Relaxed structures from a DFT study of a Ge dangling bond (backed by two Si and one Ge) near the interface of SiO2 on relaxed Si0.5Ge0.5(001)

They can include metastable forms and reference structures, such as a clean host or a free molecule. Learned potentials proposed many of the starting structures, and made any amorphous part.

A periodic cell (Ge47H3O72Si89, charge +1), relaxed in HSE06:
211
Lattice="11.1006 0 0 0 11.1006 0 0.0499 0.6202 30.3851" pbc="T T T"
O 10.538 5.623 0.181
O 10.948 0.354 0.348
O 5.347 9.169 0.416
Ge 6.627 1.155 0.522
O 3.521 10.931 0.457
Si 4.728 4.781 0.707
Ge 1.361 7.053 0.736
Si 0.96 1.471 0.79
Si 6.632 6.314 0.75
Si 9.901 10.292 0.817
Si 9.57 4.492 0.93
Si 5.857 8.312 1.718
Si 2.709 0.332 1.822
Ge 5.633 2.925 1.929
Si 2.913 5.694 1.963
Ge 0.029 8.62 2.045
Si 8.215 0.178 2.056
Ge 10.995 3.042 2.115
Si 8.202 5.655 2.333
Ge 4.123 1.593 3.301
Ge 4.251 7.224 3.259
Si 6.976 9.75 3.312
Si 1.558 9.923 3.333
Si 1.448 4.365 3.37
Ge 9.695 7.16 3.444
Ge 9.593 1.584 3.461
Si 6.943 4.164 3.553
Ge 0.032 0.139 4.708
Si 2.8 2.984 4.743
Ge 5.519 5.676 4.744
Si 2.861 8.546 4.73
Ge 5.532 11.186 4.654
Ge 0.04 5.718 4.77
Si 8.343 8.548 4.811
Si 8.328 2.924 4.938
Ge 1.429 1.565 6.12
Ge 1.47 7.138 6.126
Ge 6.981 7.08 6.134
Si 4.166 9.894 6.14
Ge 6.932 1.462 6.167
Si 4.121 4.342 6.158
Si 9.728 4.344 6.185
Si 9.729 9.899 6.152
Ge 0.04 2.972 7.541
Ge 5.552 2.957 7.521
Si 2.775 5.699 7.533
Si 8.345 5.691 7.538
Ge 0.038 8.534 7.532
Ge 5.579 8.529 7.515
Si 2.792 11.246 7.512
Si 8.35 11.217 7.542
Ge 9.71 1.546 8.912
Ge 4.137 1.555 8.921
Si 1.434 4.337 8.925
Si 6.989 4.314 8.908
Ge 4.154 7.109 8.898
Ge 9.701 7.11 8.915
Si 1.449 9.893 8.924
Si 6.99 9.873 8.918
Si 2.796 2.984 10.298
Si 8.361 2.961 10.287
Ge 5.565 5.686 10.279
Ge 11.103 5.673 10.301
Si 2.805 8.515 10.297
Si 8.326 8.519 10.292
Ge 0.036 11.249 10.317
Ge 5.586 11.25 10.3
Ge 1.454 1.593 11.712
Ge 7.01 1.58 11.702
Si 4.153 4.338 11.676
Si 9.698 4.305 11.693
Ge 1.44 7.074 11.675
Ge 6.966 7.105 11.684
Si 4.175 9.877 11.668
Si 9.687 9.873 11.652
Si 8.317 5.666 13.035
Ge 11.073 8.479 13
Si 2.852 11.26 13.037
Ge 0.033 3.005 13.123
Ge 5.605 3.047 13.067
Si 2.779 5.643 13.086
Ge 5.539 8.506 13.091
Si 8.373 11.239 13.063
Si 1.399 9.883 14.271
Ge 4.26 1.578 14.43
Ge 9.709 6.998 14.415
Si 7.03 9.844 14.416
Ge 9.705 1.576 14.48
Si 6.945 4.445 14.517
Ge 4.075 7.088 14.476
Si 1.458 4.322 14.57
Si 2.622 8.522 15.729
Si 8.326 3.036 15.811
Si 8.384 8.459 15.764
Ge 0.087 11.216 15.765
Ge 5.716 11.24 15.812
Si 2.827 2.867 15.893
Ge 0.054 5.74 15.964
Ge 5.521 5.833 15.964
Si 10.19 9.406 16.938
Ge 3.749 10.256 16.863
Si 2.013 0.85 16.968
Si 0.829 7.758 17.088
Si 7.132 1.563 17.156
Si 4.221 4.255 17.245
Ge 9.833 4.151 17.331
Si 6.964 7.308 17.268
H 10.831 3.08 17.796
O 8.354 0.922 18.071
O 7.662 6.189 18.208
O 6.385 8.442 18.314
H 3.939 9.871 18.324
Si 5.486 2.627 18.41
O 3.277 5.067 18.359
O 9.785 9.838 18.477
O 1.819 0.756 18.625
O 1.039 7.659 18.735
O 4.314 1.55 18.807
Si 8.808 5.449 19.067
Si 8.904 10.991 19.186
O 0.88 5.198 19.523
Si 2.881 1.553 19.553
O 2.226 3.008 19.627
Si 2.36 4.587 19.608
O 9.832 6.591 19.613
O 6.157 3.1 19.805
Si 0.33 6.69 19.819
Si 6.55 9.084 19.792
O 7.585 10.315 19.839
O 9.847 0.648 20.28
O 5.103 9.608 20.324
O 8.099 4.756 20.354
Si 6.666 4.195 20.856
O 5.548 5.359 20.924
O 7.064 7.969 20.867
O 3.148 1.024 21.039
O 2.966 5.012 21.031
O 3.903 7.417 21.117
O 0.673 7.152 21.324
Si 4.182 5.895 21.575
Si 4.322 8.909 21.566
Si 10.408 11.386 21.76
O 3.024 9.732 22.029
O 9.914 9.875 22.005
O 0.905 11.399 22.031
Si 2.502 11.256 22.223
O 6.825 3.454 22.27
Si 6.83 7.962 22.47
O 9.732 1.262 22.841
O 5.425 8.737 22.762
Si 0.529 6.904 22.907
O 6.806 6.455 23.032
O 10.988 5.463 23.244
O 4.17 5.772 23.187
O 8.008 8.669 23.267
Si 9.536 9.1 23.354
O 10.616 7.95 23.572
O 3.037 0.649 23.669
O 1.944 7.045 23.657
Si 6.505 3.037 23.79
O 5.111 2.249 23.922
O 9.717 3.475 24.134
Si 9.224 1.967 24.189
O 7.618 1.979 24.282
Si 3.191 6.313 24.355
Si 10.058 4.984 24.468
Si 7.123 5.909 24.522
O 9.569 10.018 24.649
Si 4 1.405 24.725
O 6.525 4.408 24.673
O 8.724 5.862 24.673
O 2.745 5.057 25.252
O 3.936 7.384 25.302
O 9.801 1.288 25.543
O 3.097 2.47 25.527
O 6.51 6.953 25.607
O 4.662 11.51 25.836
O 10.855 5.06 25.869
Si 10.138 10.848 25.861
O 0.637 10.633 26.02
Si 3.152 3.888 26.269
Si 5.178 7.561 26.318
O 5.244 9.117 26.767
O 4.585 4.161 26.965
Si 4.484 10.512 27.105
O 9.453 10.306 27.232
O 2.895 10.267 27.316
Si 10.579 4.995 27.438
Si 1.427 10.889 27.407
O 2.125 3.851 27.492
O 1.353 1.361 27.706
O 4.96 6.681 27.663
O 9.098 5.548 27.813
O 10.782 3.494 28.034
Si 5.144 5.137 28.113
O 0.543 6.019 28.144
Si 1.158 2.845 28.268
O 6.69 4.699 28.311
O 4.996 11.123 28.54
Si 10.138 9.718 28.562
O 0.613 10.13 28.593
O 10.161 8.106 28.672
Si 7.976 5.403 28.964
Si 0.112 7.051 29.284
O 4.391 4.988 29.543
H 7.407 2.308 29.679
O 7.463 6.799 29.652
O 1.544 2.836 29.83
O 9.329 10.287 29.83
O 8.662 4.488 30.134
Si 5.033 11.244 30.173

A periodic cell (Ge47H3O72Si89, net moment 1 μB), relaxed in HSE06:
211
Lattice="11.1006 0 0 0 11.1006 0 0.0499 0.6202 30.3851" pbc="T T T"
O 10.417 5.556 0.131
O 10.942 0.366 0.35
O 5.357 9.169 0.423
Ge 6.632 1.149 0.534
Ge 1.69 7.337 0.511
O 3.526 10.941 0.465
Si 4.703 4.793 0.724
Si 0.96 1.472 0.797
Si 6.621 6.301 0.765
Si 9.926 10.275 0.827
Si 9.52 4.456 0.921
Si 5.849 8.301 1.726
Si 2.703 0.323 1.829
Ge 5.627 2.929 1.926
Si 2.864 5.751 1.897
Ge 0.108 8.572 1.946
Si 8.227 0.162 2.059
Ge 10.985 3.044 2.111
Si 8.196 5.648 2.345
Ge 4.237 7.192 3.246
Ge 4.119 1.593 3.298
Si 1.46 4.385 3.323
Si 6.977 9.742 3.311
Si 1.533 9.905 3.314
Ge 9.725 7.18 3.373
Ge 9.598 1.578 3.461
Si 6.933 4.162 3.56
Ge 5.529 11.182 4.647
Ge 0.035 0.13 4.703
Si 2.786 2.995 4.721
Ge 0.036 5.72 4.729
Ge 5.511 5.679 4.744
Si 2.86 8.541 4.708
Si 8.364 8.53 4.782
Si 8.328 2.921 4.933
Ge 1.43 1.565 6.104
Si 4.113 4.338 6.149
Ge 1.465 7.132 6.101
Ge 6.992 7.076 6.116
Si 4.161 9.886 6.126
Si 9.726 9.891 6.139
Ge 6.931 1.458 6.159
Si 9.734 4.351 6.163
Ge 0.04 2.974 7.523
Ge 5.548 2.954 7.509
Si 2.767 5.698 7.52
Si 8.347 5.688 7.526
Ge 0.04 8.528 7.517
Ge 5.583 8.525 7.497
Si 2.791 11.243 7.499
Si 8.347 11.21 7.533
Ge 9.71 1.548 8.895
Ge 4.135 1.551 8.911
Si 1.43 4.335 8.915
Si 6.988 4.312 8.896
Ge 4.152 7.109 8.881
Ge 9.701 7.108 8.905
Si 1.447 9.889 8.911
Si 6.986 9.869 8.909
Si 2.794 2.982 10.289
Si 8.359 2.959 10.276
Ge 5.561 5.685 10.266
Ge 11.1 5.671 10.292
Si 2.804 8.513 10.286
Si 8.324 8.516 10.283
Ge 0.033 11.247 10.303
Ge 5.583 11.247 10.292
Si 9.685 9.873 11.642
Ge 1.451 1.59 11.702
Ge 7.008 1.577 11.691
Si 4.15 4.338 11.667
Si 9.695 4.304 11.685
Ge 1.438 7.072 11.666
Ge 6.962 7.103 11.674
Si 4.172 9.875 11.661
Si 8.315 5.666 13.03
Ge 11.071 8.479 12.991
Si 2.849 11.257 13.032
Ge 0.03 3.003 13.115
Ge 5.602 3.046 13.057
Si 2.775 5.642 13.079
Ge 5.537 8.505 13.085
Si 8.371 11.237 13.055
Si 1.394 9.88 14.268
Ge 4.258 1.578 14.423
Ge 9.706 7.002 14.41
Si 7.028 9.844 14.412
Ge 9.702 1.573 14.472
Si 6.941 4.443 14.509
Ge 4.07 7.087 14.47
Si 1.453 4.321 14.564
Si 2.616 8.519 15.728
Si 8.321 3.031 15.803
Si 8.383 8.463 15.765
Ge 0.085 11.215 15.763
Ge 5.715 11.242 15.809
Si 2.823 2.865 15.887
Ge 0.049 5.741 15.96
Ge 5.517 5.833 15.957
Si 10.188 9.411 16.945
Ge 3.746 10.255 16.857
Si 2.011 0.849 16.965
Si 0.823 7.756 17.092
Si 7.13 1.565 17.158
Si 4.217 4.255 17.236
Ge 9.825 4.15 17.322
Si 6.957 7.311 17.263
H 10.816 3.077 17.796
O 8.35 0.931 18.085
O 7.653 6.193 18.207
O 6.379 8.444 18.312
H 3.936 9.871 18.319
Si 5.482 2.63 18.404
O 3.274 5.067 18.354
O 9.79 9.853 18.485
O 1.82 0.752 18.624
O 1.034 7.652 18.741
O 4.315 1.546 18.803
Si 8.8 5.446 19.058
Si 8.902 10.998 19.197
O 0.876 5.187 19.514
Si 2.883 1.549 19.55
O 2.229 3.005 19.622
Si 2.36 4.583 19.602
O 9.827 6.583 19.609
O 6.137 3.11 19.806
Si 0.324 6.677 19.819
Si 6.545 9.083 19.791
O 7.585 10.312 19.843
O 9.834 0.659 20.3
O 8.09 4.754 20.346
O 5.099 9.61 20.324
Si 6.656 4.201 20.856
O 5.544 5.37 20.928
O 7.053 7.965 20.863
O 3.152 1.026 21.038
O 2.964 5.011 21.025
O 3.887 7.421 21.103
O 0.662 7.119 21.329
Si 4.172 5.903 21.573
Si 4.312 8.909 21.561
Si 10.407 11.399 21.779
O 3.017 9.737 22.025
O 9.926 9.883 22.013
O 0.907 11.418 22.03
Si 2.503 11.264 22.227
O 6.822 3.457 22.267
Si 6.823 7.963 22.468
O 5.412 8.727 22.757
O 9.739 1.27 22.869
Si 0.515 6.882 22.916
O 6.82 6.458 23.035
O 4.159 5.788 23.183
O 10.989 5.442 23.277
O 7.992 8.699 23.25
Si 9.528 9.099 23.353
O 10.582 7.924 23.554
O 3.042 0.652 23.67
O 1.931 7.052 23.658
Si 6.502 3.043 23.79
O 5.112 2.246 23.914
Si 9.227 1.962 24.228
O 9.748 3.461 24.212
O 7.619 1.993 24.281
Si 3.181 6.323 24.358
Si 10.068 4.983 24.523
Si 7.121 5.912 24.531
Si 4.001 1.413 24.733
O 6.511 4.415 24.667
O 8.719 5.849 24.687
O 9.575 10 24.653
O 2.737 5.062 25.245
O 3.93 7.395 25.297
O 3.097 2.486 25.517
O 9.762 1.252 25.578
O 6.5 6.965 25.6
O 4.665 11.523 25.844
O 10.862 5.108 25.915
Si 10.127 10.815 25.887
O 0.63 10.635 26.024
Si 3.148 3.899 26.273
Si 5.168 7.57 26.322
O 5.236 9.129 26.76
O 4.581 4.178 26.956
Si 4.479 10.522 27.117
O 9.45 10.24 27.24
O 2.888 10.286 27.307
Si 1.419 10.905 27.413
O 2.127 3.859 27.496
Si 10.597 5.035 27.496
O 1.353 1.382 27.682
O 4.948 6.689 27.659
O 9.096 5.542 27.843
O 10.79 3.512 28.054
Si 5.142 5.145 28.117
O 0.561 6.038 28.202
Si 1.16 2.855 28.279
O 6.688 4.708 28.275
O 4.994 11.124 28.548
Si 10.146 9.695 28.593
O 0.606 10.166 28.599
O 10.203 8.1 28.744
Si 7.963 5.388 28.981
Si 0.154 7.043 29.405
O 4.401 4.99 29.546
H 7.4 2.287 29.679
O 7.437 6.784 29.66
O 1.562 2.824 29.834
O 9.323 10.311 29.831
O 8.57 4.434 30.16
Si 5.035 11.242 30.189

A periodic cell (Ge47H3O72Si89, charge -1), relaxed in HSE06:
211
Lattice="11.1006 0 0 0 11.1006 0 0.0499 0.6202 30.3851" pbc="T T T"
O 10.49 5.54 0.185
Ge 1.99 7.583 0.307
O 10.93 0.367 0.368
O 5.405 9.196 0.423
Ge 6.656 1.159 0.542
O 3.558 10.978 0.462
Si 4.674 4.803 0.746
Si 0.953 1.466 0.802
Si 6.607 6.297 0.784
Si 9.946 10.242 0.846
Si 9.546 4.467 0.931
Si 5.832 8.3 1.73
Si 2.705 0.315 1.823
Si 2.778 5.794 1.805
Ge 0.187 8.5 1.834
Ge 5.627 2.935 1.925
Si 8.236 0.141 2.066
Ge 10.988 3.037 2.129
Si 8.205 5.655 2.349
Ge 4.195 7.158 3.207
Ge 4.118 1.593 3.293
Si 1.484 4.395 3.298
Ge 9.754 7.207 3.324
Si 6.971 9.732 3.315
Si 1.511 9.876 3.275
Ge 9.597 1.566 3.464
Si 6.938 4.165 3.556
Ge 5.523 11.178 4.642
Ge 0.039 0.111 4.687
Si 2.781 2.996 4.71
Ge 0.031 5.718 4.695
Ge 5.5 5.683 4.721
Si 2.853 8.534 4.68
Si 8.377 8.517 4.764
Si 8.328 2.918 4.929
Ge 1.432 1.554 6.088
Si 4.114 4.335 6.136
Si 9.739 4.354 6.147
Ge 1.46 7.124 6.079
Ge 6.992 7.07 6.096
Si 4.151 9.874 6.11
Si 9.725 9.885 6.129
Ge 6.929 1.453 6.151
Ge 0.042 2.97 7.505
Ge 5.546 2.952 7.499
Si 2.764 5.695 7.505
Si 8.345 5.682 7.512
Ge 0.041 8.521 7.503
Ge 5.583 8.52 7.478
Si 2.788 11.234 7.488
Si 8.346 11.205 7.524
Ge 4.132 1.546 8.899
Ge 9.71 1.548 8.882
Si 1.43 4.331 8.902
Si 6.987 4.308 8.887
Ge 4.151 7.107 8.867
Ge 9.698 7.104 8.892
Si 1.446 9.882 8.902
Si 6.982 9.864 8.898
Si 2.793 2.978 10.279
Si 8.359 2.958 10.269
Ge 5.559 5.683 10.255
Ge 11.099 5.667 10.28
Si 2.805 8.508 10.278
Si 8.323 8.512 10.273
Ge 0.032 11.245 10.292
Ge 5.58 11.244 10.281
Si 9.683 9.871 11.632
Ge 1.45 1.586 11.694
Ge 7.007 1.574 11.682
Si 4.149 4.336 11.658
Si 9.695 4.304 11.679
Ge 1.437 7.068 11.657
Ge 6.96 7.1 11.667
Si 4.171 9.873 11.655
Ge 5.601 3.044 13.048
Si 8.315 5.666 13.027
Ge 11.07 8.478 12.981
Si 8.37 11.235 13.048
Si 2.847 11.254 13.027
Ge 0.03 3.001 13.108
Si 2.773 5.64 13.073
Ge 5.538 8.504 13.08
Si 1.391 9.877 14.264
Ge 4.258 1.578 14.418
Ge 9.705 7.007 14.407
Si 7.028 9.845 14.409
Ge 9.702 1.571 14.465
Si 6.94 4.44 14.503
Ge 4.067 7.087 14.463
Si 1.451 4.32 14.559
Si 2.612 8.516 15.727
Si 8.319 3.027 15.798
Si 8.386 8.469 15.767
Ge 0.085 11.215 15.76
Ge 5.717 11.243 15.809
Si 2.822 2.864 15.882
Ge 5.517 5.834 15.949
Ge 0.049 5.745 15.957
Ge 3.745 10.254 16.852
Si 2.012 0.848 16.961
Si 10.189 9.419 16.956
Si 0.82 7.758 17.098
Si 7.132 1.566 17.161
Si 4.216 4.256 17.227
Ge 9.821 4.153 17.314
Si 6.954 7.317 17.254
H 10.809 3.08 17.797
O 8.345 0.943 18.107
O 7.65 6.204 18.205
O 3.275 5.068 18.348
O 6.372 8.451 18.303
H 3.93 9.871 18.315
Si 5.48 2.635 18.398
O 9.799 9.874 18.497
O 1.823 0.75 18.623
O 1.034 7.647 18.748
O 4.318 1.544 18.796
Si 8.794 5.447 19.049
Si 8.901 11.009 19.215
Si 2.888 1.546 19.547
O 0.872 5.175 19.5
O 2.235 3.002 19.617
Si 2.36 4.581 19.593
O 9.826 6.578 19.606
O 6.121 3.12 19.805
Si 0.323 6.663 19.819
Si 6.538 9.083 19.785
O 7.585 10.306 19.848
O 9.816 0.673 20.332
O 8.081 4.757 20.337
O 5.094 9.616 20.318
O 7.036 7.956 20.85
Si 6.647 4.21 20.853
O 5.537 5.381 20.926
O 3.164 1.028 21.035
O 2.959 5.013 21.017
O 3.871 7.428 21.086
O 0.662 7.081 21.334
Si 4.161 5.913 21.566
Si 4.301 8.912 21.553
Si 10.409 11.418 21.808
O 3.01 9.744 22.019
O 9.954 9.893 22.031
O 0.914 11.448 22.028
Si 2.508 11.276 22.229
O 6.82 3.467 22.262
Si 6.816 7.962 22.458
O 5.4 8.719 22.746
O 9.757 1.281 22.916
Si 0.5 6.847 22.922
O 6.833 6.463 23.031
O 4.149 5.806 23.174
O 7.98 8.727 23.214
O 10.98 5.407 23.292
Si 9.524 9.089 23.349
O 10.546 7.884 23.528
O 3.05 0.656 23.671
O 1.911 7.037 23.669
Si 6.498 3.057 23.786
O 5.122 2.236 23.899
O 7.633 2.035 24.286
Si 9.239 1.957 24.288
O 9.824 3.432 24.348
Si 3.176 6.323 24.366
Si 7.114 5.916 24.534
Si 10.088 4.982 24.578
Si 4.015 1.412 24.738
O 6.475 4.43 24.656
O 8.708 5.81 24.689
O 9.574 9.958 24.665
O 2.76 5.053 25.247
O 3.926 7.402 25.292
O 3.12 2.49 25.52
O 9.697 1.19 25.629
O 6.495 6.982 25.587
O 4.686 11.522 25.837
O 10.888 5.222 25.946
Si 10.104 10.758 25.92
O 0.613 10.628 26.026
Si 3.171 3.899 26.29
Si 5.162 7.575 26.326
O 5.219 9.133 26.76
O 4.608 4.174 26.963
Si 4.475 10.534 27.125
O 9.442 10.142 27.253
O 2.88 10.333 27.291
Si 1.401 10.931 27.414
O 2.15 3.864 27.507
Si 10.629 5.119 27.539
O 1.319 1.415 27.644
O 4.952 6.684 27.651
O 9.115 5.606 27.854
O 10.796 3.566 28.033
Si 5.169 5.146 28.127
Si 1.147 2.879 28.274
O 6.724 4.733 28.258
O 0.607 6.07 28.267
O 5.005 11.136 28.544
Si 10.153 9.665 28.634
O 0.59 10.209 28.601
O 10.255 8.089 28.844
Si 7.984 5.424 28.99
Si 0.279 7.079 29.524
O 4.435 4.98 29.551
H 7.44 2.307 29.701
O 7.422 6.8 29.674
O 1.542 2.816 29.828
O 9.313 10.33 29.835
O 8.597 4.462 30.155
Si 5.059 11.258 30.19
